Relaxed structures from a DFT study of an N dangling bond (backed by two Si) near the interface of Si3N4 on Si(001)

They can include metastable forms and reference structures, such as a clean host or a free molecule. Learned potentials proposed many of the starting structures, and made any amorphous part.

A reaction's end (H18N72Si163), relaxed in HSE06:
253
Lattice="11.5491 0 0 0 11.5491 0 0.5542 0.4135 28.1478" pbc="T T T"
N 6.87 3.53 0.036
Si 6.557 8.942 0.028
N 11.414 5.006 0.109
N 6.548 10.629 0.118
H 0.096 5.979 0.261
N 4.046 3.941 0.468
N 4.155 0.219 0.571
Si 9.708 0.45 0.8
Si 9.926 4.548 0.98
Si 9.716 8.471 0.961
Si 2.491 3.46 1.144
Si 5.646 3.799 1.214
Si 2.549 11.519 1.235
Si 2.822 7.722 1.347
Si 5.642 11.407 1.408
Si 5.215 7.83 1.554
Si 9.964 2.362 2.218
Si 2.13 5.658 2.347
Si 9.774 6.387 2.37
Si 5.89 5.805 2.512
Si 9.634 10.202 2.483
Si 5.99 1.912 2.574
Si 2.171 9.64 2.583
Si 2.27 1.804 2.704
Si 5.718 9.676 2.931
Si 8.034 2.157 3.725
Si 0.187 6.052 3.7
Si 0.2 2.146 3.787
Si 7.879 6.049 3.772
Si 0.102 9.882 3.768
Si 3.97 5.77 3.888
Si 7.827 9.847 3.954
Si 4.147 1.929 4.057
Si 3.844 9.737 4.226
Si 0.181 4.107 5.11
Si 7.93 4.077 5.116
Si 0.169 7.924 5.141
Si 0.165 0.223 5.194
Si 7.895 0.269 5.227
Si 7.855 7.885 5.242
Si 4.048 3.926 5.303
Si 3.951 7.699 5.317
Si 4.006 0.123 5.499
Si 9.827 4.057 6.518
Si 9.81 0.178 6.603
Si 2.062 4.03 6.563
Si 6.021 4.031 6.561
Si 2.023 7.846 6.613
Si 5.931 7.838 6.599
Si 9.811 7.858 6.553
Si 2.012 0.203 6.69
Si 6.015 0.186 6.688
Si 9.811 2.15 7.918
Si 9.812 5.948 7.937
Si 5.978 2.148 7.982
Si 2.037 2.154 7.987
Si 2.053 5.932 7.959
Si 5.968 5.931 7.96
Si 2.067 9.767 7.975
Si 5.972 9.754 7.975
Si 9.806 9.767 7.952
Si 4.007 2.155 9.295
Si 7.909 2.151 9.319
Si 7.887 5.948 9.313
Si 11.71 5.932 9.338
Si 4.008 5.957 9.285
Si 7.884 9.738 9.341
Si 4.019 9.774 9.306
Si 11.685 2.151 9.351
Si 11.716 9.744 9.353
Si 4.016 0.185 10.595
Si 7.89 0.183 10.603
Si 11.714 0.175 10.626
Si 3.998 4.071 10.681
Si 7.88 4.067 10.717
Si 11.714 4.062 10.744
Si 4.014 7.846 10.699
Si 7.871 7.818 10.742
Si 11.725 7.817 10.748
Si 5.948 0.222 11.922
Si 2.102 0.204 11.956
Si 5.914 4.085 12.044
Si 9.797 11.672 11.967
Si 2.11 4.08 12.097
Si 9.796 4.074 12.093
Si 2.119 7.83 12.122
Si 5.916 7.828 12.102
Si 9.795 7.784 12.11
Si 5.882 2.126 13.313
Si 9.806 2.06 13.267
Si 2.072 9.856 13.329
Si 5.976 9.87 13.278
Si 2.145 2.102 13.352
Si 9.793 9.76 13.355
Si 2.139 5.93 13.602
Si 5.881 5.912 13.562
Si 9.801 5.919 13.596
Si 7.854 2.022 14.528
Si 11.727 2.025 14.593
Si 4.045 10.02 14.571
Si 7.861 9.74 14.681
Si 11.706 9.779 14.713
Si 4.025 2.19 14.789
Si 7.811 5.846 14.924
Si 11.762 5.926 14.988
Si 4.025 5.92 15.116
Si 7.851 11.724 15.925
Si 4.118 8.218 15.972
Si 11.644 11.727 16.018
Si 4.015 0.278 16.127
Si 7.867 3.739 16.08
Si 11.719 3.79 16.098
Si 7.773 7.87 16.15
Si 11.84 7.982 16.246
Si 3.997 3.801 16.572
H 9.619 9.808 17.125
Si 9.688 0.679 17.28
Si 9.799 3.15 17.283
Si 9.745 8.317 17.306
Si 2.357 8.682 17.396
Si 6.031 11.703 17.389
Si 1.992 11.788 17.398
Si 5.904 8.532 17.463
Si 6.173 3.212 17.648
Si 1.811 3.306 17.733
N 6.082 10.133 18.172
N 2.111 10.247 18.255
N 1.632 1.641 18.477
N 6.28 1.551 18.458
N 2.77 7.434 18.545
N 5.648 7.379 18.737
H 6.375 6.674 18.805
N 9.811 3.992 18.871
N 6.654 4.331 18.944
N 1.342 4.521 18.941
H 11.588 7.193 18.887
H 6.816 10.095 18.887
N 4.022 5.098 19.433
Si 4.175 6.832 19.408
N 11.142 9.885 19.434
Si 9.942 11.15 19.394
Si 1.358 7.335 19.536
Si 9.833 8.713 19.616
Si 8.232 4.065 19.669
Si 11.336 4.242 19.757
Si 1.253 10.149 19.788
Si 0.794 1.365 20.043
N 8.767 10.074 20.121
N 10.685 0.865 20.214
Si 6.421 1.696 20.217
Si 5.375 4.302 20.188
Si 2.476 4.896 20.261
H 10.066 1.643 20.412
N 1.64 8.731 20.546
N 7.831 2.625 20.614
N 5.112 2.708 20.704
N 0.512 2.921 20.654
N 1.746 6.332 20.814
N 1.606 11.535 20.801
H 4.01 10.249 20.883
N 9.309 7.763 20.987
H 6.144 8.675 21.041
N 8.402 5.049 21.082
N 4.156 7.169 21.181
N 10.956 5.06 21.266
N 6.001 0.571 21.506
Si 2.58 7.721 21.528
H 6.528 5.789 21.6
Si 8.366 9.22 21.598
N 5.787 5.106 21.66
Si 9.604 6.15 21.683
N 6.639 9.235 21.73
N 3.098 4.376 21.808
N 4.002 10.405 21.89
Si 11.256 3.483 22.04
Si 8.314 3.59 21.99
Si 4.894 1.796 22.158
Si 4.289 5.701 22.207
Si 2.663 11.478 22.227
Si 5.715 10.582 22.292
N 3.179 1.579 22.36
N 9.793 2.768 22.373
H 11.603 8.737 22.476
Si 2.512 3.109 22.831
H 11.025 11.576 22.807
N 11.314 7.954 23.048
N 2.415 8.079 23.114
N 0.83 3.047 23.213
N 8.98 9.542 23.227
N 9.287 6.419 23.415
N 8.01 3.807 23.7
N 5.447 2.028 23.817
Si 9.824 8.084 23.824
N 2.097 10.844 23.798
N 10.894 11.532 23.815
N 8.231 0.944 23.865
Si 9.118 2.412 23.899
N 4.225 5.942 23.913
Si 1.113 7.427 23.937
N 6.066 10.82 24.002
N 1.371 5.787 24.105
H 4.429 7.927 24.248
Si 9.234 11.079 24.182
Si 2.668 9.255 24.309
Si 6.595 0.878 24.446
N 3.087 3.522 24.373
H 0.614 5.274 24.543
Si 8.399 5.323 24.476
Si 2.838 5.196 24.748
N 4.3 8.832 24.689
Si 11.999 2.749 24.837
Si 0.803 11.545 24.771
N 7.046 6.287 24.891
Si 5.496 5.634 25.018
N 10.292 2.523 25.063
Si 4.47 2.786 25.068
N 1.405 8.444 25.319
Si 5.564 9.769 25.285
N 1.301 1.487 25.532
N 10.101 8.402 25.547
N 5.234 4.134 25.789
N 11.956 4.084 25.906
N 8.807 10.832 25.855
N 9.122 4.887 26.01
N 11.893 10.721 26.143
N 6.58 1.002 26.188
Si 10.314 3.725 26.249
N 3.931 1.72 26.312
N 6.986 8.832 26.28
Si 11.662 9.046 26.252
Si 6.773 7.066 26.443
Si 8.821 9.221 26.351
N 2.82 5.331 26.49
N 4.761 10.57 26.525
N 5.197 6.511 26.564
Si 2.315 1.712 26.94
Si 5.044 0.624 27.001
H 4.04 10.032 26.983
Si 8.001 11.93 27.033
Si 4.446 5.055 27.07
Si 1.427 4.565 27.164
H 10.253 3.243 27.63
Si 8.588 5.081 27.678
N 7.791 6.58 27.692
Si 11.996 11.077 27.822
N 9.031 1.316 27.906
N 2.074 3.175 27.939
N 11.598 9.255 28.018
N 2.035 11.882 27.997
H 7.762 2.977 28.128
H 8.386 7.312 28.068
H 2.995 8.32 28.066
N 8.84 8.995 28.059

A reaction's end (H18N72Si163), relaxed in HSE06:
253
Lattice="11.5491 0 0 0 11.5491 0 0.5542 0.4135 28.1478" pbc="T T T"
N 6.867 3.531 0.037
Si 6.543 8.943 0.024
N 11.408 5.005 0.118
N 6.535 10.63 0.113
H 0.089 5.98 0.26
N 4.041 3.933 0.474
N 4.147 0.219 0.571
Si 9.698 0.454 0.799
Si 9.917 4.552 0.982
Si 9.702 8.477 0.965
Si 2.486 3.454 1.148
Si 5.643 3.797 1.215
Si 2.542 11.515 1.235
Si 2.818 7.718 1.346
Si 5.635 11.407 1.405
Si 5.21 7.829 1.552
Si 9.959 2.365 2.216
Si 2.128 5.654 2.347
Si 9.77 6.392 2.371
Si 5.889 5.805 2.509
Si 9.628 10.207 2.486
Si 5.991 1.91 2.572
Si 2.169 9.636 2.582
Si 2.268 1.799 2.707
Si 5.718 9.676 2.928
Si 8.034 2.157 3.724
Si 0.185 6.053 3.698
Si 0.198 2.145 3.784
Si 7.878 6.049 3.771
Si 0.101 9.881 3.765
Si 3.971 5.769 3.885
Si 7.826 9.848 3.955
Si 4.149 1.927 4.054
Si 3.846 9.735 4.221
Si 0.184 4.107 5.106
Si 7.934 4.077 5.114
Si 0.173 7.924 5.138
Si 0.168 0.222 5.19
Si 7.899 0.269 5.226
Si 7.859 7.885 5.24
Si 4.054 3.926 5.298
Si 3.958 7.698 5.312
Si 4.014 0.12 5.493
Si 9.833 4.057 6.515
Si 9.816 0.178 6.6
Si 2.069 4.031 6.555
Si 6.027 4.031 6.557
Si 2.03 7.847 6.606
Si 5.937 7.838 6.596
Si 9.817 7.859 6.551
Si 2.021 0.2 6.68
Si 6.021 0.185 6.684
Si 9.823 2.149 7.915
Si 2.065 5.933 7.95
Si 9.823 5.949 7.933
Si 5.988 2.147 7.976
Si 2.052 2.151 7.973
Si 5.978 5.931 7.955
Si 2.08 9.767 7.967
Si 5.982 9.755 7.972
Si 9.817 9.767 7.95
Si 7.919 2.149 9.313
Si 11.707 2.146 9.338
Si 4.019 2.155 9.286
Si 7.898 5.947 9.307
Si 11.727 5.935 9.329
Si 4.019 5.957 9.278
Si 0.183 9.746 9.345
Si 7.895 9.739 9.338
Si 4.03 9.775 9.301
Si 4.029 0.188 10.587
Si 7.901 0.183 10.601
Si 11.736 0.175 10.62
Si 4.014 4.07 10.671
Si 7.895 4.065 10.708
Si 11.751 4.058 10.722
Si 4.028 7.846 10.693
Si 7.886 7.818 10.735
Si 11.749 7.821 10.74
Si 5.957 0.227 11.919
Si 2.123 0.209 11.956
Si 5.926 4.083 12.035
Si 9.816 11.675 11.955
Si 2.136 4.086 12.094
Si 9.834 4.055 12.054
Si 2.139 7.835 12.122
Si 5.931 7.826 12.094
Si 9.817 7.785 12.094
Si 5.892 2.129 13.312
Si 9.834 2.061 13.255
Si 9.815 9.763 13.341
Si 2.095 9.861 13.331
Si 5.972 9.869 13.269
Si 2.163 2.11 13.35
Si 9.867 5.894 13.542
Si 2.179 5.938 13.605
Si 5.898 5.911 13.552
Si 7.877 2.029 14.507
Si 11.747 2.027 14.593
Si 4.06 10.034 14.593
Si 7.866 9.774 14.651
Si 11.725 9.787 14.704
Si 4.036 2.211 14.794
Si 7.877 5.768 14.835
Si 11.796 5.916 14.98
Si 4.062 5.926 15.14
Si 7.882 11.746 15.912
Si 8.031 7.807 15.956
Si 4.129 8.236 16.003
Si 11.667 11.728 16.018
Si 4.025 0.301 16.133
Si 7.888 3.728 16.078
Si 11.738 3.788 16.103
Si 0.338 7.982 16.219
Si 4.007 3.818 16.588
H 6.929 7.798 17.008
H 9.66 9.814 17.077
Si 9.711 0.687 17.278
Si 9.816 3.158 17.291
Si 9.837 8.336 17.302
Si 2.348 8.661 17.424
Si 2.005 11.783 17.416
Si 6.061 11.78 17.364
Si 1.818 3.306 17.75
Si 6.18 3.256 17.652
Si 5.605 8.677 17.762
N 6.157 10.24 18.175
N 2.118 10.24 18.268
N 6.287 1.6 18.445
N 1.636 1.636 18.485
N 2.711 7.4 18.557
N 9.813 4.002 18.87
N 6.659 4.347 18.941
H 11.536 7.188 18.929
H 6.864 10.187 18.915
N 1.343 4.512 18.952
N 5.579 7.621 18.989
N 4.022 5.135 19.439
N 11.141 9.88 19.418
Si 9.942 11.146 19.388
Si 4.188 6.887 19.462
Si 1.321 7.322 19.556
Si 9.833 8.71 19.62
Si 8.227 4.088 19.669
Si 11.336 4.241 19.768
Si 1.25 10.14 19.802
Si 0.789 1.361 20.052
N 8.765 10.07 20.105
N 10.679 0.86 20.211
Si 6.415 1.728 20.214
Si 5.383 4.35 20.184
Si 2.483 4.911 20.265
H 10.059 1.635 20.417
N 7.833 2.636 20.607
N 1.612 8.72 20.567
N 5.113 2.745 20.704
N 0.5 2.914 20.662
N 1.7 6.316 20.832
N 1.595 11.529 20.81
H 6.175 8.735 20.932
H 3.968 10.161 20.918
N 9.316 7.766 20.988
N 8.399 5.055 21.086
N 4.098 7.151 21.247
N 10.944 5.053 21.276
N 5.984 0.587 21.491
H 6.471 5.868 21.584
Si 2.53 7.693 21.56
Si 8.353 9.221 21.591
N 5.786 5.13 21.674
Si 9.596 6.151 21.687
N 6.629 9.248 21.694
N 3.087 4.373 21.816
N 3.993 10.406 21.906
Si 11.243 3.478 22.047
Si 8.305 3.597 21.989
Si 4.882 1.815 22.147
Si 4.273 5.696 22.226
Si 2.657 11.479 22.235
Si 5.707 10.588 22.273
N 3.17 1.582 22.355
N 9.78 2.763 22.376
H 11.595 8.736 22.496
Si 2.499 3.11 22.834
H 11.014 11.573 22.81
N 11.299 7.956 23.068
N 2.38 8.085 23.137
N 0.817 3.044 23.221
N 8.963 9.542 23.225
N 9.27 6.424 23.417
N 8 3.809 23.701
N 5.432 2.03 23.814
Si 9.805 8.085 23.829
N 2.084 10.85 23.809
N 10.879 11.529 23.817
N 8.217 0.945 23.864
Si 9.104 2.413 23.9
N 4.207 5.936 23.933
Si 1.091 7.429 23.969
N 6.057 10.818 23.991
N 1.353 5.789 24.127
H 4.413 7.933 24.238
Si 9.218 11.08 24.179
Si 2.652 9.259 24.321
Si 6.58 0.879 24.439
N 3.069 3.518 24.381
Si 8.384 5.325 24.476
H 0.595 5.269 24.556
N 4.284 8.829 24.698
Si 11.986 2.748 24.844
Si 2.823 5.192 24.76
Si 0.786 11.546 24.776
N 7.032 6.287 24.897
Si 5.482 5.63 25.027
N 10.277 2.522 25.067
Si 4.457 2.785 25.069
N 1.392 8.449 25.345
Si 5.551 9.771 25.275
N 1.286 1.486 25.541
N 10.084 8.403 25.553
N 5.226 4.128 25.796
N 11.943 4.078 25.919
N 8.793 10.832 25.853
N 9.112 4.891 26.01
N 11.869 10.726 26.15
N 6.568 1.003 26.184
N 3.919 1.718 26.314
Si 10.299 3.724 26.251
N 6.974 8.832 26.283
Si 11.643 9.051 26.262
Si 6.761 7.065 26.447
Si 8.806 9.223 26.353
N 2.81 5.324 26.502
N 4.752 10.571 26.521
N 5.187 6.505 26.577
Si 2.304 1.71 26.943
Si 5.034 0.624 26.998
H 4.027 10.033 26.973
Si 7.989 11.931 27.028
Si 4.437 5.048 27.077
Si 1.417 4.56 27.173
H 10.228 3.245 27.633
Si 8.581 5.085 27.677
N 7.783 6.582 27.697
Si 11.984 11.081 27.826
N 9.018 1.314 27.908
N 2.064 3.17 27.949
N 11.585 9.261 28.027
N 2.025 11.88 28.001
H 7.758 2.978 28.125
H 8.379 7.315 28.069
H 2.989 8.317 28.066
N 8.828 8.999 28.062
